Relaxed structures: P63/m Ba4Ta2O9(0001) on I-42d CuInSe2(103)

4 cells of Ba4Ta2O9(0001) on 2 of CuInSe2(103), with [11-20] along [010]; the film is strained by −0.7% and −4.7% in the plane and +2.8% along its normal. The learned potential PET-MAD placed the film on the substrate, for up to three pairs of terminations. DFT then relaxed up to 6 Å on each side of the interface, with the rest of the substrate held and the rest of the film rigid, and the same atoms of each slab alone.

The interface (48 Ba, 28 Cu, 28 In, 108 O, 56 Se and 24 Ta atoms), relaxed in r2SCAN+rVV10:
292
Lattice="5.7861 0 0 0 20.8847 0 0 0 61.44" pbc="T T F"
Se 4.511 4.413 6.832
Se 1.618 14.855 6.832
Se 4.524 0.731 7.627
Se 1.631 11.174 7.627
Cu 2.993 5.796 7.696
Cu 0.1 16.239 7.696
Cu 3.322 2.751 8.042
Cu 0.429 13.194 8.042
In 0.45 9.316 8.771
In 3.343 19.758 8.771
Se 1.503 6.925 8.948
Se 4.396 17.367 8.948
In 5.68 4.821 9.069
In 2.787 15.263 9.069
Se 1.427 2.701 9.474
Se 4.32 13.143 9.474
Cu 5.545 0.83 9.78
Cu 2.652 11.273 9.78
Se 4.167 9.345 10.34
Se 1.274 19.787 10.34
Cu 2.996 7.281 10.831
Cu 0.103 17.723 10.831
Se 4.365 5.368 11.283
Se 1.472 15.81 11.283
In 2.863 3.25 11.568
In 5.756 13.693 11.568
Se 4.518 1.246 11.954
Se 1.625 11.688 11.954
In 0 9.687 12.389
In 2.893 20.129 12.389
Se 1.446 7.532 12.694
Se 4.34 17.974 12.694
Cu 0 5.668 13.194
Cu 2.893 16.11 13.194
Se 1.272 3.658 13.596
Se 4.165 14.1 13.596
Cu 0 1.649 13.998
Cu 2.893 12.091 13.998
Se 4.34 10.227 14.498
Se 1.446 20.669 14.498
In 2.893 8.072 14.803
In 0 18.514 14.803
Se 4.514 6.063 15.205
Se 1.621 16.505 15.205
In 2.893 4.053 15.607
In 0 14.495 15.607
Se 4.34 1.898 15.912
Se 1.446 12.341 15.912
Cu 2.893 0.034 16.411
Cu 0 10.477 16.411
Se 1.272 8.467 16.813
Se 4.165 18.909 16.813
Cu 0 6.458 17.216
Cu 2.893 16.9 17.216
Se 1.446 4.593 17.715
Se 4.34 15.036 17.715
In 0 2.439 18.02
In 2.893 12.881 18.02
Se 1.621 0.429 18.422
Se 4.514 10.872 18.422
In 2.893 8.862 18.824
In 0 19.305 18.824
Se 4.34 6.707 19.129
Se 1.446 17.15 19.129
Cu 2.893 4.843 19.629
Cu 0 15.286 19.629
Se 4.165 2.834 20.031
Se 1.272 13.276 20.031
Cu 2.893 0.824 20.433
Cu 0 11.267 20.433
Se 1.446 9.402 20.932
Se 4.34 19.845 20.932
In 0 7.248 21.237
In 2.893 17.69 21.237
Se 1.621 5.238 21.64
Se 4.514 15.681 21.64
In 0 3.229 22.042
In 2.893 13.671 22.042
Se 1.446 1.074 22.347
Se 4.34 11.517 22.347
Cu 2.893 9.652 22.846
Cu 0 20.095 22.846
Se 4.165 7.643 23.248
Se 1.272 18.085 23.248
Cu 2.835 5.657 23.722
Cu 0.032 16.044 23.696
Se 4.223 3.714 24.147
Se 1.47 14.149 24.207
In 5.646 12.11 24.556
In 2.6 1.632 24.662
Se 1.609 10.172 24.753
Se 4.537 20.702 24.853
In 3.141 18.585 25.065
In 0.089 8.154 25.191
Se 4.128 16.174 25.468
Se 1.224 5.806 25.562
Cu 5.404 3.948 26.25
Cu 2.715 14.357 26.353
In 0.653 16.34 26.572
Se 1.227 2.229 26.736
In 3.557 5.882 26.666
Cu 2.901 10.491 26.689
Se 4.281 12.48 26.726
Se 1.274 18.801 26.79
Cu 5.208 0.786 27.016
Se 4.147 8.403 27.12
Se 1.544 14.824 28.432
Se 4.743 4.571 28.547
Se 3.749 0.411 28.789
Se 1.94 10.717 28.788
In 0.188 12.53 28.914
Ba 0.533 8.036 29.657
Ba 0.459 18.87 29.779
In 3.556 2.7 30.095
O 5.436 12.666 30.944
O 2.175 7.379 31.409
O 2.062 2.037 31.459
O 3.274 4.654 31.468
O 5.024 7.018 31.537
O 4.998 17.56 31.504
O 2.14 17.997 31.476
O 4.995 2.344 31.57
O 0.364 9.922 31.561
O 3.222 15.234 31.584
O 0.381 20.513 31.607
Ba 0.533 15.155 31.749
Ba 0.562 4.681 31.81
Ba 3.45 9.892 31.803
O 2.301 12.162 31.759
Ba 3.427 20.345 31.932
Ta 3.455 6.357 32.331
Ta 0.631 11.652 32.318
Ta 3.427 16.899 32.337
Ta 0.573 1.306 32.406
O 0.646 13.227 33.731
O 1.782 0.423 33.833
O 0.716 2.83 33.848
O 4.649 5.505 33.847
O 2.044 5.826 33.815
O 3.588 7.951 33.79
Ba 0.557 8.209 33.801
O 4.912 11.148 33.778
Ba 3.43 13.476 33.796
O 4.651 16.045 33.848
O 2.02 16.359 33.849
O 4.944 0.706 33.852
Ba 3.443 3.034 33.921
O 1.712 10.704 33.898
O 3.6 18.501 33.855
Ba 0.546 18.618 33.851
Ta 0.524 1.292 35.349
Ta 3.423 6.519 35.319
Ta 0.522 11.721 35.31
Ta 3.421 16.955 35.322
Ba 0.507 4.75 35.8
Ba 3.4 9.971 35.8
Ba 0.507 15.192 35.8
Ba 3.4 20.413 35.8
O 2.126 1.817 36.157
O 5.085 2.416 36.193
O 3.098 4.894 36.232
O 5.019 7.038 36.157
O 2.192 7.637 36.193
O 0.205 10.115 36.232
O 2.126 12.259 36.157
O 5.085 12.858 36.193
O 3.098 15.336 36.232
O 5.019 17.48 36.157
O 2.192 18.079 36.193
O 0.205 20.558 36.232
Ba 3.41 3.028 38.051
Ba 0.517 8.249 38.051
Ba 3.41 13.471 38.051
Ba 0.517 18.692 38.051
O 3.719 1.169 39.876
O 1.723 3.638 39.902
O 4.688 4.249 39.938
O 0.826 6.39 39.876
O 4.617 8.86 39.902
O 1.794 9.471 39.938
O 3.719 11.611 39.876
O 1.723 14.081 39.902
O 4.688 14.692 39.938
O 0.826 16.832 39.876
O 4.617 19.302 39.902
O 1.794 19.913 39.938
Ba 0.521 1.307 40.298
Ba 3.414 6.528 40.298
Ba 0.521 11.749 40.298
Ba 3.414 16.97 40.298
Ta 0.503 4.765 40.777
Ta 3.396 9.986 40.777
Ta 0.503 15.208 40.777
Ta 3.396 20.429 40.777
O 4.816 0.112 42.267
O 2.216 0.514 42.268
Ba 3.382 3.034 42.266
O 0.292 3.238 42.266
O 1.923 5.333 42.267
O 5.109 5.735 42.268
Ba 0.489 8.255 42.266
O 3.185 8.46 42.266
O 4.816 10.554 42.267
O 2.216 10.956 42.268
Ba 3.382 13.476 42.266
O 0.292 13.681 42.266
O 1.923 15.776 42.267
O 5.109 16.178 42.268
Ba 0.489 18.697 42.266
O 3.185 18.902 42.266
Ta 0.5 4.761 43.758
Ta 3.393 9.982 43.758
Ta 0.5 15.203 43.758
Ta 3.393 20.425 43.758
Ba 0.52 1.305 44.237
Ba 3.413 6.526 44.237
Ba 0.52 11.747 44.237
Ba 3.413 16.968 44.237
O 1.723 3.636 44.633
O 4.684 4.244 44.596
O 4.616 8.858 44.633
O 1.791 9.465 44.596
O 1.723 14.079 44.633
O 4.684 14.687 44.596
O 4.616 19.3 44.633
O 1.791 19.908 44.596
O 3.715 1.161 44.665
O 0.822 6.383 44.665
O 3.715 11.604 44.665
O 0.822 16.825 44.665
Ba 3.406 3.027 46.485
Ba 0.513 8.249 46.485
Ba 3.406 13.47 46.485
Ba 0.513 18.691 46.485
O 5.086 2.416 48.34
O 3.098 4.893 48.303
O 2.193 7.637 48.34
O 0.205 10.114 48.303
O 5.086 12.858 48.34
O 3.098 15.335 48.303
O 2.193 18.08 48.34
O 0.205 20.556 48.303
O 2.128 1.814 48.377
O 5.021 7.035 48.377
O 2.128 12.256 48.377
O 5.021 17.477 48.377
Ba 0.505 4.749 48.732
Ba 3.398 9.97 48.732
Ba 0.505 15.191 48.732
Ba 3.398 20.413 48.732
Ta 0.525 1.292 49.211
Ta 3.418 6.513 49.211
Ta 0.525 11.734 49.211
Ta 3.418 16.955 49.211
Ba 3.434 3.017 50.619
Ba 3.434 13.459 50.619
O 1.732 0.33 50.685
O 0.744 2.825 50.722
O 4.617 5.527 50.675
O 2.001 5.865 50.651
O 3.581 8.014 50.707
O 1.732 10.772 50.685
O 0.744 13.268 50.722
O 4.617 15.97 50.675
O 2.001 16.307 50.651
O 3.581 18.457 50.707
O 4.93 0.76 50.758
Ba 0.542 8.249 50.802
O 4.93 11.202 50.758
Ba 0.542 18.692 50.802
Ta 0.603 1.273 52.205
Ta 3.396 6.471 52.178
Ta 0.603 11.715 52.205
Ta 3.396 16.913 52.178
Ba 0.503 4.911 52.632
Ba 0.503 15.354 52.632
Ba 3.454 9.731 52.777
Ba 3.454 20.174 52.777
O 2.329 1.69 52.968
O 4.91 7.131 52.988
O 2.06 7.448 52.977
O 0.249 10.115 53.037
O 2.329 12.132 52.968
O 4.91 17.573 52.988
O 2.06 17.89 52.977
O 0.249 20.557 53.037
O 3.195 4.75 53.058
O 3.195 15.193 53.058
O 5.383 2.491 53.326
O 5.383 12.933 53.326
Ba 3.413 2.973 54.612
Ba 3.413 13.415 54.612

The strained slab of P63/m Ba4Ta2O9(0001) alone (48 Ba, 108 O and 24 Ta atoms), relaxed in r2SCAN+rVV10:
180
Lattice="5.7861 0 0 0 20.8847 0 0 0 38.4" pbc="T T F"
Ba 0.569 8.217 6.866
Ba 0.569 18.659 6.866
O 2.551 7.766 8.119
O 2.552 18.209 8.119
O 3.17 4.941 8.408
O 0.333 10.007 8.407
O 3.169 15.383 8.407
O 0.334 20.449 8.407
O 2.045 1.952 8.473
O 4.981 2.269 8.492
O 5.26 6.945 8.497
O 2.044 12.395 8.473
O 4.979 12.711 8.493
O 5.26 17.387 8.498
Ba 0.59 4.544 8.728
Ba 0.59 14.986 8.728
Ba 3.424 10.181 8.861
Ba 3.425 20.623 8.861
Ta 0.534 1.288 9.29
Ta 3.526 6.53 9.253
Ta 0.533 11.73 9.29
Ta 3.526 16.973 9.253
Ba 3.465 3.057 10.686
O 2.069 6.017 10.694
O 3.66 8.085 10.737
Ba 3.465 13.499 10.688
O 2.069 16.459 10.694
O 3.66 18.527 10.737
O 1.752 0.349 10.793
O 4.93 0.682 10.819
O 0.719 2.83 10.769
O 4.655 5.588 10.774
O 1.751 10.791 10.793
O 4.929 11.125 10.819
O 0.719 13.273 10.769
O 4.655 16.03 10.774
Ba 0.569 8.283 10.865
Ba 0.57 18.725 10.864
Ta 3.45 6.547 12.247
Ta 3.45 16.989 12.247
Ta 0.553 1.331 12.272
Ta 0.553 11.773 12.272
Ba 0.535 4.787 12.734
Ba 3.429 10.008 12.734
Ba 0.535 15.23 12.734
Ba 3.429 20.451 12.734
O 2.155 1.854 13.092
O 5.113 2.453 13.127
O 5.048 7.075 13.092
O 2.22 7.674 13.127
O 2.155 12.296 13.092
O 5.113 12.896 13.127
O 5.048 17.518 13.092
O 2.22 18.117 13.127
O 3.126 4.931 13.166
O 0.233 10.152 13.166
O 3.126 15.374 13.166
O 0.233 20.595 13.166
Ba 3.438 3.066 14.985
Ba 0.545 8.287 14.985
Ba 3.438 13.508 14.985
Ba 0.545 18.729 14.985
O 3.748 1.206 16.811
O 1.752 3.676 16.836
O 0.855 6.427 16.811
O 4.645 8.897 16.836
O 3.748 11.648 16.811
O 1.752 14.118 16.836
O 0.855 16.869 16.811
O 4.645 19.339 16.836
O 4.716 4.287 16.872
O 1.823 9.508 16.872
O 4.716 14.729 16.872
O 1.823 19.95 16.872
Ba 0.549 1.344 17.233
Ba 3.442 6.565 17.233
Ba 0.549 11.786 17.233
Ba 3.442 17.008 17.233
Ta 0.531 4.803 17.712
Ta 3.424 10.024 17.712
Ta 0.531 15.245 17.712
Ta 3.424 20.466 17.712
O 4.845 0.149 19.201
O 2.244 0.551 19.203
Ba 3.41 3.071 19.201
O 0.32 3.276 19.2
O 1.951 5.37 19.201
O 5.137 5.772 19.203
Ba 0.517 8.292 19.201
O 3.213 8.497 19.2
O 4.845 10.592 19.201
O 2.244 10.994 19.203
Ba 3.41 13.514 19.201
O 0.32 13.718 19.2
O 1.951 15.813 19.201
O 5.137 16.215 19.203
Ba 0.517 18.735 19.201
O 3.213 18.939 19.2
Ta 0.528 4.798 20.692
Ta 3.421 10.02 20.692
Ta 0.528 15.241 20.692
Ta 3.421 20.462 20.692
Ba 0.548 1.342 21.171
Ba 3.441 6.563 21.171
Ba 0.548 11.784 21.171
Ba 3.441 17.006 21.171
O 4.713 4.282 21.53
O 1.819 9.503 21.53
O 4.713 14.724 21.53
O 1.819 19.945 21.53
O 3.744 1.199 21.599
O 1.751 3.674 21.568
O 0.851 6.42 21.599
O 4.644 8.895 21.568
O 3.744 11.641 21.599
O 1.751 14.116 21.568
O 0.851 16.862 21.599
O 4.644 19.337 21.568
Ba 3.434 3.065 23.419
Ba 0.541 8.286 23.419
Ba 3.434 13.507 23.419
Ba 0.541 18.728 23.419
O 3.127 4.93 25.237
O 0.233 10.151 25.237
O 3.127 15.372 25.237
O 0.233 20.593 25.237
O 2.156 1.851 25.311
O 5.114 2.453 25.274
O 5.049 7.072 25.311
O 2.221 7.675 25.274
O 2.156 12.293 25.311
O 5.114 12.896 25.274
O 5.049 17.515 25.311
O 2.221 18.117 25.274
Ba 0.533 4.786 25.666
Ba 3.426 10.008 25.666
Ba 0.533 15.229 25.666
Ba 3.426 20.45 25.666
Ta 0.553 1.329 26.146
Ta 3.446 6.55 26.146
Ta 0.553 11.772 26.146
Ta 3.446 16.993 26.146
O 1.76 0.367 27.619
Ba 3.462 3.054 27.553
O 4.645 5.565 27.609
O 2.029 5.902 27.585
O 3.609 8.052 27.641
O 1.76 10.809 27.619
Ba 3.462 13.496 27.553
O 4.645 16.007 27.609
O 2.029 16.345 27.585
O 3.609 18.494 27.641
O 4.958 0.797 27.692
O 0.772 2.863 27.656
Ba 0.57 8.287 27.736
O 4.958 11.239 27.692
O 0.772 13.305 27.656
Ba 0.57 18.729 27.736
Ta 0.632 1.31 29.14
Ta 3.424 6.508 29.112
Ta 0.632 11.753 29.14
Ta 3.424 16.95 29.112
Ba 0.532 4.949 29.566
Ba 0.532 15.391 29.566
Ba 3.482 9.769 29.711
Ba 3.482 20.211 29.711
O 2.358 1.727 29.903
O 4.939 7.168 29.922
O 2.088 7.485 29.911
O 2.358 12.17 29.903
O 4.939 17.61 29.922
O 2.088 17.927 29.911
O 3.223 4.788 29.992
O 0.277 10.152 29.971
O 3.223 15.23 29.992
O 0.277 20.594 29.971
O 5.411 2.528 30.26
O 5.411 12.971 30.26
Ba 3.441 3.01 31.546
Ba 3.441 13.452 31.546

The interface (48 Ba, 28 Cu, 28 In, 108 O, 56 Se and 24 Ta atoms), relaxed in r2SCAN+rVV10:
292
Lattice="5.7861 0 0 0 20.8847 0 0 0 61.44" pbc="T T F"
Se 1.65 6.345 6.774
Se 4.543 16.787 6.774
Se 1.608 2.144 7.597
Se 4.501 12.586 7.597
In 0.486 4.49 7.832
In 3.379 14.932 7.832
Se 4.296 8.426 8.5
Se 1.403 18.868 8.5
In 0.384 0.287 8.826
In 3.277 10.73 8.826
Cu 2.697 6.506 8.872
Cu 5.59 16.948 8.872
Se 4.181 4.542 9.39
Se 1.288 14.984 9.39
Cu 2.765 2.543 9.672
Cu 5.658 12.985 9.672
Se 4.184 0.664 10.381
Se 1.291 11.106 10.381
In 5.771 8.8 10.59
In 2.878 19.242 10.59
Se 1.637 6.852 11.037
Se 4.53 17.294 11.037
In 5.75 4.88 11.443
In 2.857 15.322 11.443
Se 1.446 2.746 11.717
Se 4.339 13.188 11.717
Cu 5.784 0.86 12.193
Cu 2.89 11.302 12.193
Se 4.165 9.291 12.636
Se 1.272 19.734 12.636
Cu 2.893 7.282 13.038
Cu 0 17.724 13.038
Se 4.34 5.418 13.537
Se 1.446 15.86 13.537
In 2.893 3.263 13.842
In 0 13.705 13.842
Se 4.514 1.254 14.245
Se 1.621 11.696 14.245
In 0 9.687 14.647
In 2.893 20.129 14.647
Se 1.446 7.532 14.952
Se 4.34 17.974 14.952
Cu 0 5.668 15.451
Cu 2.893 16.11 15.451
Se 1.272 3.658 15.853
Se 4.165 14.1 15.853
Cu 0 1.649 16.256
Cu 2.893 12.091 16.256
Se 4.34 10.227 16.755
Se 1.446 20.669 16.755
In 2.893 8.072 17.06
In 0 18.514 17.06
Se 4.514 6.063 17.462
Se 1.621 16.505 17.462
In 2.893 4.053 17.864
In 0 14.495 17.864
Se 4.34 1.898 18.169
Se 1.446 12.341 18.169
Cu 2.893 0.034 18.669
Cu 0 10.477 18.669
Se 1.272 8.467 19.071
Se 4.165 18.909 19.071
Cu 0 6.458 19.473
Cu 2.893 16.9 19.473
Se 1.446 4.593 19.972
Se 4.34 15.036 19.972
In 0 2.439 20.277
In 2.893 12.881 20.277
Se 1.621 0.429 20.68
Se 4.514 10.872 20.68
In 2.893 8.862 21.082
In 0 19.305 21.082
Se 4.34 6.707 21.387
Se 1.446 17.15 21.387
Cu 2.893 4.843 21.886
Cu 0 15.286 21.886
Se 4.165 2.834 22.288
Se 1.272 13.276 22.288
Cu 2.893 0.824 22.69
Cu 0 11.267 22.69
Se 1.446 9.402 23.19
Se 4.34 19.845 23.19
In 0 7.248 23.495
In 2.893 17.69 23.495
Se 1.573 5.214 23.861
Se 4.605 15.744 23.921
In 3.038 13.665 24.178
In 5.718 3.232 24.366
Se 1.385 1.052 24.556
Se 4.432 11.52 24.602
Cu 2.958 9.646 25.026
Cu 5.677 20.123 25.242
Se 4.092 7.613 25.444
Se 1.353 18.119 25.574
Cu 2.509 5.855 26.003
Cu 0.033 16.032 26.006
Se 4.04 3.87 26.295
Se 1.709 14.283 26.326
In 0.275 12.079 26.644
In 2.737 1.599 26.75
Se 1.73 9.971 27.064
In 3.483 18.455 27.051
Cu 3.967 14.396 27.291
Se 4.611 20.7 27.339
Cu 0.215 4.023 27.617
Se 0.949 6.249 27.797
In 5.256 8.49 27.799
Cu 3.672 10.669 28.122
Se 4.757 16.51 28.109
Se 1.075 2.07 28.587
Se 4.706 12.648 28.744
Ba 2.74 4.637 29.844
Ba 2.236 15.052 29.874
Cu 5.261 20.449 31
O 5.197 1.382 31.441
O 3.93 19.196 31.43
O 4.375 4.173 31.549
O 4.088 14.505 31.512
O 2.333 6.423 31.569
O 4.017 8.81 31.552
O 1.149 9.099 31.616
O 1.149 13.889 31.628
O 2.149 16.939 31.562
O 1.106 19.664 31.566
O 1.382 3.499 31.697
O 5.033 11.698 31.656
Ba 2.388 11.42 31.785
Ba 2.512 1.147 31.882
Ba 5.449 6.628 31.86
Ba 5.274 16.827 31.956
Ta 5.514 2.996 32.447
Ta 2.526 8.136 32.401
Ta 5.295 13.334 32.435
Ta 2.418 18.604 32.427
Ba 5.391 9.877 33.82
O 0.832 1.938 33.927
O 4.04 2.354 33.861
O 5.65 4.444 33.928
Ba 2.561 4.759 33.916
O 3.745 7.233 33.918
O 1.115 7.502 33.948
O 2.658 9.685 33.895
O 0.761 12.467 33.92
O 3.937 12.841 33.932
Ba 2.46 15.044 33.923
O 5.539 14.967 33.916
O 3.651 17.698 33.867
O 1.053 18.06 33.924
O 2.676 20.14 33.882
Ba 5.399 20.393 34.112
Ta 5.396 2.97 35.405
Ta 2.493 8.182 35.398
Ta 5.389 13.39 35.404
Ta 2.493 18.609 35.404
Ba 2.479 1.192 35.878
Ba 5.372 6.413 35.878
Ba 2.479 11.634 35.878
Ba 5.372 16.855 35.878
O 1.205 3.48 36.236
O 4.098 8.701 36.236
O 1.205 13.922 36.236
O 4.098 19.143 36.236
O 5.069 1.336 36.31
O 4.163 4.079 36.271
O 2.176 6.557 36.31
O 1.27 9.3 36.271
O 5.069 11.778 36.31
O 4.163 14.521 36.271
O 2.176 16.999 36.31
O 1.27 19.742 36.271
Ba 2.488 4.691 38.129
Ba 5.381 9.912 38.129
Ba 2.488 15.134 38.129
Ba 5.381 20.355 38.129
O 3.695 0.08 39.98
O 0.873 0.691 40.016
O 2.798 2.831 39.955
O 0.802 5.301 39.98
O 3.766 5.912 40.016
O 5.691 8.053 39.955
O 3.695 10.522 39.98
O 0.873 11.133 40.016
O 2.798 13.274 39.955
O 0.802 15.744 39.98
O 3.766 16.355 40.016
O 5.691 18.495 39.955
Ba 5.385 2.97 40.377
Ba 2.492 8.191 40.377
Ba 5.385 13.412 40.377
Ba 2.492 18.633 40.377
Ta 2.475 1.207 40.856
Ta 5.368 6.428 40.856
Ta 2.475 11.649 40.856
Ta 5.368 16.87 40.856
O 3.895 1.775 42.346
O 1.294 2.177 42.347
Ba 2.46 4.697 42.345
O 5.156 4.901 42.344
O 1.002 6.996 42.346
O 4.187 7.398 42.347
Ba 5.353 9.918 42.345
O 2.263 10.122 42.344
O 3.895 12.217 42.346
O 1.294 12.619 42.347
Ba 2.46 15.139 42.345
O 5.156 15.344 42.344
O 1.002 17.438 42.346
O 4.187 17.84 42.347
Ba 5.353 20.36 42.345
O 2.263 20.565 42.344
Ta 2.471 1.203 43.837
Ta 5.364 6.424 43.837
Ta 2.471 11.645 43.837
Ta 5.364 16.866 43.837
Ba 5.384 2.968 44.315
Ba 2.491 8.189 44.315
Ba 5.384 13.41 44.315
Ba 2.491 18.631 44.315
O 3.694 0.078 44.712
O 0.87 0.686 44.674
O 2.794 2.824 44.744
O 0.801 5.299 44.712
O 3.763 5.907 44.674
O 5.687 8.045 44.744
O 3.694 10.52 44.712
O 0.87 11.128 44.674
O 2.794 13.267 44.744
O 0.801 15.742 44.712
O 3.763 16.349 44.674
O 5.687 18.488 44.744
Ba 2.484 4.69 46.563
Ba 5.377 9.911 46.563
Ba 2.484 15.133 46.563
Ba 5.377 20.354 46.563
O 5.07 1.334 48.381
O 4.164 4.079 48.418
O 2.177 6.556 48.381
O 1.271 9.3 48.418
O 5.07 11.777 48.381
O 4.164 14.521 48.418
O 2.177 16.998 48.381
O 1.271 19.742 48.418
O 1.206 3.477 48.455
O 4.099 8.698 48.455
O 1.206 13.919 48.455
O 4.099 19.14 48.455
Ba 2.476 1.191 48.81
Ba 5.369 6.412 48.81
Ba 2.476 11.633 48.81
Ba 5.369 16.854 48.81
Ta 5.389 2.955 49.29
Ta 2.496 8.176 49.29
Ta 5.389 13.397 49.29
Ta 2.496 18.618 49.29
O 3.972 2.307 50.729
Ba 5.406 9.9 50.698
O 3.972 12.749 50.729
Ba 5.406 20.343 50.698
O 0.802 1.969 50.754
O 5.552 4.456 50.786
O 3.704 7.214 50.763
O 1.116 7.644 50.836
O 2.715 9.709 50.8
O 0.802 12.412 50.754
O 5.552 14.898 50.786
O 3.704 17.656 50.763
O 1.116 18.086 50.836
O 2.715 20.152 50.8
Ba 2.514 4.691 50.88
Ba 2.514 15.133 50.88
Ta 5.368 2.912 52.257
Ta 2.575 8.157 52.284
Ta 5.368 13.355 52.257
Ta 2.575 18.599 52.284
Ba 2.475 1.353 52.71
Ba 2.475 11.795 52.71
Ba 5.425 6.173 52.855
Ba 5.425 16.615 52.855
O 4.301 8.574 53.047
O 4.301 19.016 53.047
O 5.166 1.192 53.137
O 1.096 3.572 53.066
O 4.031 3.889 53.055
O 2.22 6.556 53.115
O 5.166 11.634 53.137
O 1.096 14.014 53.066
O 4.031 14.332 53.055
O 2.22 16.999 53.115
O 1.568 9.375 53.404
O 1.568 19.817 53.404
Ba 5.384 9.857 54.69
Ba 5.384 20.299 54.69
